Relaxed point defects in ScMg2 (Cmmm)

Each is one defect in a periodic cell, named by the atoms that it adds and removes. Nearby atoms may have rearranged, and its site needn't be the most stable one. Unless it was free, the lattice is the bulk crystal's, which may come from another functional.

One interstitial H atom (HMg8Sc4), relaxed in r2SCAN with the lattice free:
13
Lattice="0.0218 5.0053 0 7.5312 -2.4699 -3.6754 15.0841 0.0655 -14.7016" pbc="T T T"
Mg 20.206 2.516 -16.597
Mg 15.148 0.071 -14.724
Sc 17.682 2.575 -14.745
Mg 15.12 2.566 -12.921
Mg 15.148 0.071 -11.118
Sc 12.595 2.49 -11.054
Mg 12.632 -0.028 -9.246
Mg 10.051 2.539 -9.246
Sc 10.129 0.04 -7.422
Mg 7.662 -0.008 -5.57
H 5.727 0.449 -5.57
Sc 5.042 -0.045 -3.762
Mg 2.516 0.003 -1.895
